Relaxed structures: amorphous Hf36Al29Zr23Si12 oxynitride with 11% N

A learned potential made each cell by melting and quenching, and DFT then relaxed it at 0 K.

A cell of the glass, with its volume free (Al11Hf13N7O56Si4Zr8), relaxed in r2SCAN+rVV10:
99
Lattice="10.549 0 0 0 10.549 0 0 0 10.549" pbc="T T T"
Zr 8.517 4.429 0.023
O 8.832 9.034 0.093
Al 3.54 3.544 0.18
O 3.212 5.426 0.329
O 2.229 0.511 0.436
N 1.307 8.206 0.511
Al 5.573 9.07 0.46
O 4.622 2.065 0.65
O 9.567 6.618 0.75
O 10.367 0.578 0.871
Hf 5.322 5.703 0.884
O 7.055 1.334 1.079
O 2.083 3.155 1.221
Al 1.131 9.931 1.202
O 6.749 4.223 1.28
Hf 8.538 0.05 1.419
Al 3.596 0.847 1.407
O 9.593 3.108 1.418
Al 8.344 7.801 1.414
O 4.621 10.005 1.549
O 6.946 9.024 1.641
O 4.276 4.135 1.985
O 0.592 5.108 2.156
Hf 0.542 7.061 2.158
Al 2.364 4.624 2.283
O 9.592 8.757 2.357
O 7.796 6.59 2.53
Hf 5.983 2.839 2.568
N 5.155 6.795 2.614
O 2.526 6.438 2.878
O 3.314 1.18 3.099
O 1.305 9.93 3.076
Zr 10.131 3.661 3.307
Zr 5.747 9.696 3.34
O 8.759 0.261 3.47
O 7.788 3.189 3.524
Si 6.581 6.737 3.576
Si 3.816 7.131 3.615
O 3.747 8.818 3.599
O 1.821 3.656 3.773
N 6.236 0.982 3.959
Al 3.149 2.623 4.134
O 0.121 7.423 4.067
Zr 10.175 9.444 4.229
O 4.822 3.127 4.317
Al 7.981 1.624 4.413
O 9.419 5.106 4.511
O 6.468 5.425 4.5
N 6.589 8.198 4.464
Hf 2.711 10.207 4.617
O 9.703 2.249 4.849
N 3.979 6.882 5.3
Al 9.765 6.691 5.434
O 3.092 1.522 5.555
Zr 7.735 4.422 5.593
Al 5.357 8.075 5.783
O 9.381 8.521 5.817
O 4.704 9.887 5.821
Zr 5.332 1.721 5.855
O 7.207 2.435 5.947
N 1.871 8.824 5.878
O 0.625 0.387 6.047
O 0.633 6.158 6.399
O 8.296 6.263 6.43
Zr 2.509 6.958 6.691
Hf 9.873 1.939 6.909
O 1.106 3.362 6.909
O 4.057 3.473 6.965
O 8.569 0.446 7.054
Si 1.333 9.841 7.124
O 9.121 3.806 7.162
Al 9.08 9.389 7.302
O 6.176 5.001 7.395
O 5.834 8.083 7.474
Hf 2.528 2.158 7.599
O 2.583 0.099 7.834
N 5.078 1.288 7.914
Hf 0.112 4.838 7.946
Si 4.711 4.555 7.982
Zr 4.624 9.829 8.021
Hf 7.237 6.639 8.148
O 0.183 9.231 8.121
O 3.655 5.785 8.166
O 3.107 8.288 8.241
O 8.401 8.252 8.375
O 0.46 1.53 8.573
O 9.089 5.88 8.913
O 1.106 6.502 8.895
O 2.549 2.891 9.404
O 7.688 2.981 9.499
O 4.983 3.912 9.521
Hf 10.047 7.693 9.587
Hf 6.073 1.842 9.715
O 5.834 10.155 9.674
O 10.467 3.947 9.759
Hf 2.773 7.154 9.897
O 6.929 6.148 10.151
Hf 0.745 2.251 10.506
O 4.709 7.633 10.505

A cell of the glass, with its volume free (Al11Hf13N7O58Si4Zr9), relaxed in r2SCAN+rVV10:
102
Lattice="10.6468 0 0 0 10.6468 0 0 0 10.6468" pbc="T T T"
Al 8.544 3.14 0.066
N 4.016 4.395 0.22
O 9.2 4.758 0.334
Si 1.631 10.365 0.284
N 0.001 10.641 0.384
O 2.617 1.054 0.52
O 6.849 2.579 0.55
Hf 2.369 3.202 0.524
O 8.008 7.318 0.606
O 0.467 7.62 0.801
O 7.58 10.301 0.79
Zr 9.302 8.798 0.964
O 3.297 7.053 1.129
O 6.776 5.2 1.186
O 9.023 2.019 1.397
Hf 4.877 5.932 1.487
O 2.281 9.605 1.609
O 1.217 4.82 1.662
Al 1.94 7.832 1.855
Hf 7.181 1.334 2.112
O 1.017 2.386 2.075
Al 7.642 6.419 2.188
Hf 3.678 0.317 2.423
O 3.747 2.443 2.393
O 6.046 7.404 2.42
O 5.615 10.564 2.38
Hf 10.239 0.891 2.563
O 9.131 7.261 2.738
O 10.104 9.551 2.74
Si 0.739 3.843 2.898
Al 5.751 8.937 3.189
O 4.521 4.925 3.31
N 6.213 2.601 3.474
Si 4.656 3.3 3.48
O 9.861 3.762 3.459
O 1.489 7.755 3.502
O 8.443 0.805 3.605
O 4.049 9.145 3.616
O 7.519 5.689 3.87
O 1.84 3.688 4.089
Hf 10.357 7.85 4.181
O 7.194 8.891 4.225
O 3.152 0.706 4.331
O 0.53 1.025 4.412
Al 1.968 2.04 4.632
O 0.158 5.757 4.79
Al 7.251 7.18 4.867
Zr 9.005 4.782 4.997
Si 6.224 2.575 5.178
Al 3.575 9.749 5.21
N 4.505 3.145 5.263
Zr 8.123 10.396 5.429
O 10.005 9.429 5.474
Hf 4.518 5.461 5.657
O 2.882 6.428 5.661
O 8.795 6.905 5.709
N 5.752 6.972 5.786
O 7.215 3.722 5.852
N 6.712 1.196 6.045
Al 1.347 5.778 6.083
O 2.169 9.494 6.243
O 5.029 9.677 6.162
Hf 0.604 0.208 6.426
O 1.782 2.037 6.377
O 9.547 3.783 6.829
O 9.33 0.977 6.868
O 7.701 9.106 6.906
O 0.569 7.151 6.964
O 1.753 4.393 7.123
Hf 3.584 2.918 7.227
Al 5.458 0.411 7.252
Zr 5.833 8.093 7.499
O 3.753 0.8 7.603
Zr 7.865 2.542 7.591
N 4.409 4.772 7.715
Zr 9.25 7.857 7.667
O 5.625 2.325 7.953
Zr 0.45 3.109 8.009
Zr 1.93 8.276 7.998
O 0.134 9.454 7.987
O 3.877 7.707 8.111
O 7.383 6.968 8.197
O 0.801 1.131 8.378
O 5.751 9.874 8.636
O 7.692 0.922 8.963
O 9.624 6.376 9.092
Hf 9.691 0.285 9.155
O 7.293 3.954 9.173
Hf 3.776 5.932 9.235
O 3.193 2.535 9.286
O 9.459 2.532 9.252
O 1.822 6.618 9.296
Al 3.514 0.72 9.37
O 8.932 9.066 9.501
O 2.432 9.847 9.574
O 1.065 3.978 9.826
Zr 5.43 3.107 9.856
Hf 7.596 5.918 9.905
O 5.515 6.518 10.039
Al 6.591 10.643 9.976
O 5.064 0.974 10.321
Hf 0.269 5.789 10.507

A cell of the glass, with its volume free (Al9Hf13N7O55Si5Zr8), relaxed in r2SCAN+rVV10:
97
Lattice="10.623 0 0 0 10.623 0 0 0 10.623" pbc="T T T"
Hf 3.645 8.018 0.047
Zr 2.277 4.983 0.445
O 7.651 9.953 0.39
O 6.893 3.872 0.538
O 1.381 0.31 0.702
Al 2.765 1.525 0.841
O 9.966 6.584 0.766
Al 8.961 1.841 1.298
N 2.246 6.921 1.338
O 5.047 7.167 1.348
Hf 6.858 8.275 1.34
O 2.403 3.123 1.411
Zr 5.668 5.087 1.391
Al 0.542 7.378 1.719
O 9.618 0.267 1.956
O 3.649 9.104 2.01
O 10.152 2.868 2.064
O 7.186 6.244 2.145
Si 0.567 10.597 2.095
O 3.904 1.256 2.211
O 0.756 9.047 2.393
O 7.683 1.659 2.578
O 3.841 5.097 2.566
O 6.203 9.825 2.647
O 8.386 8.372 2.653
O 5.66 3.432 2.853
Hf 3.571 7.2 3.043
Al 4.519 10.352 2.977
O 1.203 1.05 3.149
Hf 3.619 3.159 3.1
Si 0.332 2.46 3.387
N 0.111 6.71 3.392
Hf 8.078 10.215 3.399
Si 7.064 2.872 3.496
Hf 8.683 6.263 3.526
O 1.414 3.641 3.745
O 8.092 4.146 3.652
O 5.136 7.524 4.239
Al 0.796 5.255 4.261
Zr 0.734 8.409 4.543
O 2.71 8.449 4.46
O 9.78 9.714 4.493
O 10.089 2.17 4.722
N 4.44 0.038 4.843
O 2.359 5.787 4.797
N 6.932 2.311 5.087
O 9.924 5.034 5.125
N 3.817 2.987 5.168
O 8.383 7.369 5.155
O 7.34 9.912 5.314
Si 3.785 1.326 5.734
Zr 8.813 3.46 5.78
Al 3.079 4.595 5.85
Zr 4.481 8.575 5.778
O 7.34 4.925 6.181
O 2.308 1.009 6.345
O 4.613 5.23 6.39
Al 7.483 6.621 6.443
Hf 9.08 9.176 6.438
Hf 5.758 3.583 6.483
O 9.127 0.594 6.644
N 0.425 8.719 6.551
Zr 6.85 0.716 6.652
Zr 0.382 1.3 6.905
O 6 7.411 6.872
O 4.851 1.619 7.07
O 3.265 7.568 7.098
O 10.49 3.251 7.208
O 7.542 2.606 7.402
O 5.361 9.78 7.422
O 2.399 4.556 7.475
O 8.342 7.579 7.72
O 0.222 6.193 8.049
Hf 1.501 7.755 8.056
Al 0.745 4.488 8.167
O 5.669 4.128 8.442
Hf 4.153 5.601 8.401
O 7.811 10.052 8.39
Hf 6.467 8.342 8.623
O 0.586 0.689 8.675
Hf 4.484 0.277 8.968
O 8.655 4.878 9.061
O 6.271 1.16 9.313
O 5.011 7.127 9.315
O 2.7 9.398 9.294
Hf 7.469 3.341 9.369
O 2.568 6.549 9.455
Zr 9.336 6.669 9.539
O 0.246 8.556 9.564
Al 1.1 10.096 9.737
Si 7.696 0.388 9.81
O 3.335 1.512 9.871
O 0.951 4.259 9.861
N 8.626 1.746 10.158
O 7.509 7.459 10.183
O 5.219 9.422 10.151
O 4.193 4.843 10.456

A cell of the glass, with its volume free (Al11Hf13N7O56Si4Zr8), relaxed in r2SCAN+rVV10:
99
Lattice="10.7037 0 0 0 10.7037 0 0 0 10.7037" pbc="T T T"
O 7.439 9.084 0.012
Hf 0.697 9.095 0.085
Si 4.026 9.606 0.111
Hf 7.995 2.911 0.198
Si 1.772 6.173 0.36
Al 4.827 1.665 0.479
N 2.46 9.989 0.532
O 1.428 4.623 0.659
N 3.05 2.169 0.763
O 3.352 6.471 0.756
N 0.697 7.281 1.009
O 4.806 9.062 1.488
Al 2.1 0.751 1.599
O 8.121 1.281 1.716
O 10.572 10.062 1.654
O 7.255 3.851 1.849
Zr 6.869 8.304 1.757
O 6.014 6.532 1.863
O 0.675 1.825 1.992
O 8.505 7.196 2.07
O 5.203 1.96 2.209
Al 3.681 3.029 2.249
Al 4.315 6.192 2.22
Al 9.805 0.954 2.37
O 9.76 4.701 2.521
O 4.283 4.556 2.826
Hf 10.392 6.581 2.767
Hf 7.581 5.471 3.098
O 2.355 10.395 3.138
Hf 7.015 2.291 3.251
O 3.465 7.35 3.293
Al 0.723 9.672 3.286
Hf 0.434 3.448 3.462
O 6.332 9.117 3.53
Zr 4.144 9.288 3.484
O 9.38 2.265 3.604
O 2.557 2.987 3.606
O 1.119 5.424 3.829
O 0.734 8.049 3.847
O 10.324 0.075 3.975
O 7.659 3.868 4.411
O 6.17 5.948 4.394
O 8.999 6.449 4.391
O 4.748 0.13 4.647
Al 3.858 3.857 4.641
O 7.311 1.141 4.915
O 5.332 2.829 4.882
Zr 2.151 6.849 4.922
O 3.601 5.465 5.332
Hf 9.368 1.174 5.413
O 0.368 2.952 5.446
O 4.378 8.365 5.465
Hf 6.536 9.68 5.492
O 8.507 9.95 5.712
Al 8.538 6.861 5.997
Hf 5.322 6.442 6.106
Hf 4.383 1.272 6.228
O 3.191 2.946 6.154
O 6.993 7.759 6.161
Zr 6.985 3.485 6.266
O 1.921 8.208 6.422
O 1.209 5.779 6.608
Zr 1.541 3.829 6.89
O 9.766 7.85 6.858
O 8.633 2.39 6.968
O 8.367 5.385 6.996
O 2.781 0.283 7.159
N 10.383 0.295 7.229
N 5.712 4.74 7.156
Al 9.305 9.52 7.19
N 5.376 10.233 7.17
Zr 3.655 8.974 7.427
O 5.755 2.091 7.574
O 4.111 7.003 7.738
Hf 0.713 7.226 7.95
Al 1.29 0.022 8.06
O 7.836 9.542 8.255
O 0.345 3.33 8.357
Hf 9.755 1.817 8.594
Si 8.613 5.586 8.63
O 1.548 9.073 8.719
Zr 6.351 0.429 8.802
O 2.819 3.542 8.793
Zr 4.888 3.849 8.796
O 10.172 5.93 8.855
O 7.801 6.952 9.127
O 8.034 4.296 9.407
O 2.06 6.468 9.435
O 9.847 8.689 9.441
O 0.898 0.995 9.497
O 8.064 1.3 9.532
Al 3.903 6.729 9.545
Si 8.223 8.475 9.455
O 4.142 8.486 9.63
O 4.989 5.426 9.841
N 4.982 0.161 10.231
O 5.922 2.669 10.234
Hf 1.392 2.956 10.241
O 9.973 2.733 10.559

A cell of the glass, with its volume free (Al11Hf13N7O58Si5Zr8), relaxed in r2SCAN+rVV10:
102
Lattice="10.6964 0 0 0 10.6964 0 0 0 10.6964" pbc="T T T"
Si 0.551 2.547 0.302
O 10.292 6.857 0.41
O 1.039 9.382 0.397
Hf 7.831 2.578 0.67
Zr 5.014 3.757 0.692
N 5.906 1.719 0.817
O 1.47 3.769 0.753
O 5.347 8.757 0.903
O 3.597 0.192 1.011
Zr 8.18 5.907 0.983
Hf 3.157 9.004 1.16
O 0.33 1.413 1.422
Al 0.266 8.14 1.439
O 7.852 7.896 1.699
O 8.665 4.211 1.966
O 6.268 5.934 1.964
O 3.821 4.343 2.215
Al 2.061 4.178 2.344
O 9.824 9.498 2.284
O 8.456 1.598 2.435
O 1.726 8.109 2.44
O 4.01 7.502 2.543
O 6.305 3.308 2.669
Hf 5.65 1.185 2.83
Hf 6.051 7.897 2.757
O 9.931 7.146 2.892
Si 8.847 8.354 2.909
Hf 10.224 0.657 3.02
O 1.577 5.779 3.087
O 1.535 2.916 3.419
Si 2.692 7.023 3.409
O 5.95 9.953 3.36
O 3.958 1.416 3.642
Hf 8.32 3.309 3.776
Zr 5.344 4.864 3.771
O 1.207 0.035 3.994
O 7.841 8.566 4.102
O 9.99 4.459 4.297
Al 2.444 1.317 4.441
O 3.52 5.881 4.499
N 5.967 6.743 4.544
O 6.811 1.517 4.577
Hf 0.044 6.385 4.625
O 2.672 8.102 4.722
O 10.029 2.1 4.766
Al 0.637 3.437 4.885
O 9.128 10.622 4.864
N 7.057 4.214 5.113
O 4.437 3.634 5.299
Al 1.542 9.436 5.288
Zr 7.027 10.187 5.263
O 8.929 6.529 5.376
Al 7.29 5.977 5.592
O 1.889 2.456 5.687
N 0.193 8.206 5.678
O 1.344 5.045 5.836
Hf 4.366 7.437 5.828
O 2.764 10.693 5.886
Si 9.705 0.962 5.999
O 5.386 9.193 5.995
Al 3.219 4.721 6.061
Zr 5.962 2.624 6.247
O 6.194 0.603 6.945
O 8.496 1.657 6.897
Hf 9.357 7.799 6.977
O 8.093 9.428 7.023
N 0.188 0.623 7.141
N 4.286 5.883 7.084
O 7.268 6.552 7.237
O 4.121 1.894 7.418
Hf 4.247 10.344 7.379
O 3.478 8.389 7.499
Zr 1.934 1.804 7.58
O 0.153 3.319 7.61
O 2.65 3.93 7.731
Al 0.887 4.903 7.654
O 10.09 5.966 7.804
O 5.968 3.766 7.937
Al 4.229 3.495 8.525
O 2.519 0.025 8.569
Hf 9.643 2.043 8.619
Hf 7.455 10.63 8.602
O 10.516 8.34 8.655
Hf 6.478 5.643 8.799
Zr 3.432 6.736 8.816
O 1.513 5.979 8.989
Zr 0.673 10.083 9.244
O 9.481 0.129 9.342
N 5.311 10.271 9.277
O 7.706 1.843 9.43
Al 10.582 6.709 9.379
O 5.517 7.371 9.36
O 0.945 1.748 9.601
O 4.492 4.975 9.7
O 8.186 6.154 9.731
O 7.469 9.078 9.867
O 4.016 2.501 9.989
Si 5.879 8.828 10.06
O 3.06 8.067 10.217
Al 4.624 0.876 10.469
O 9.743 3.052 10.483
O 6.894 4.283 10.691

A cell of the glass, with its volume free (Al11Hf13N7O58Si4Zr9), relaxed in r2SCAN+rVV10:
102
Lattice="10.5876 0 0 0 10.5876 0 0 0 10.5876" pbc="T T T"
O 1.616 3.241 0.119
O 1.825 5.881 0.117
Hf 3.166 7.481 0.084
Zr 6.159 5.789 0.409
O 3.814 9.824 0.356
Al 0.71 1.718 0.476
O 9.711 5.193 0.49
N 7.474 1.514 0.656
Hf 8.567 3.269 0.821
O 5.073 7.478 1.023
O 4.064 1.774 1.156
Hf 9.486 7.632 1.215
O 8.345 9.577 1.243
Si 3.236 0.36 1.362
O 1.7 0.669 1.407
O 7.626 6.973 1.414
O 10.043 2.031 1.662
O 3.344 4.296 1.761
O 6.01 4.416 1.94
Hf 6.423 8.572 2.063
Zr 1.663 5.466 2.153
Al 6.87 1.241 2.339
O 0.118 8.987 2.29
N 2.683 7.24 2.474
O 5.827 10.436 2.571
O 10.419 6.452 2.652
Al 4.52 3.492 2.774
O 8.426 3.707 2.827
O 3.279 10.19 2.905
O 5.775 2.287 3.245
O 0.527 3.82 3.275
Al 9.821 2.41 3.398
Hf 1.772 8.817 3.481
O 8.22 1.197 3.557
O 7.948 8.606 3.554
Zr 9.442 10.023 3.582
Al 6.794 4.257 3.654
O 3.313 2.488 3.764
O 5.485 7.92 3.777
Hf 9.453 5.277 3.944
Zr 4.46 0.786 4.112
O 0.257 1.083 4.105
O 4.985 4.637 4.136
O 2.43 5.179 4.192
O 7.604 5.746 4.18
Hf 3.999 6.556 4.228
Al 1.961 3.48 4.277
N 0.296 9.158 4.931
O 9.322 3.107 5.029
O 5.985 0.215 5.252
O 6.742 3.392 5.331
O 2.694 7.823 5.268
Zr 6.865 8.772 5.323
O 2.892 0.187 5.559
Al 1.186 0.895 5.625
Hf 7.592 1.552 5.736
N 10.344 5.734 5.7
N 8.476 10.149 5.698
O 1.511 2.719 5.808
Al 5.27 4.269 5.984
O 4.612 5.99 6.095
Si 9.986 9.651 6.303
O 5.11 8.529 6.412
O 4.152 2.913 6.601
Zr 10.004 3.957 6.689
Hf 1.294 6.666 6.654
O 7.353 7.425 6.793
Hf 3.401 9.289 6.986
N 0.235 0.317 7.124
O 2.34 5.113 7.172
Al 2.386 3.354 7.284
O 6.254 1.749 7.365
O 8.73 2.22 7.401
O 9.82 8.428 7.387
O 6.002 4.703 7.591
Zr 5.51 6.848 7.744
O 1.734 8.473 7.682
O 8.651 4.802 7.942
Si 4.653 1.942 7.986
O 0.703 3.254 8.084
O 4.312 0.262 8.176
Zr 8.739 6.857 8.239
Zr 7.175 3.352 8.45
O 0.209 6.129 8.358
Al 10.019 1.438 8.521
O 3.098 2.464 8.654
N 4.193 8.131 8.84
Hf 0.358 9.348 9.056
O 8.905 0.07 9.303
O 6.953 6.739 9.258
O 5.324 2.644 9.36
Al 4.864 9.723 9.531
O 0.686 0.693 9.633
Hf 0.426 4.638 9.719
O 9.684 2.8 9.802
O 9.53 7.962 9.864
O 4.399 5.329 10.05
O 6.477 9.771 10.147
O 7.273 4.253 10.215
O 1.526 8.552 10.403
Si 7.843 0.007 10.547
Hf 3.678 3.394 10.464
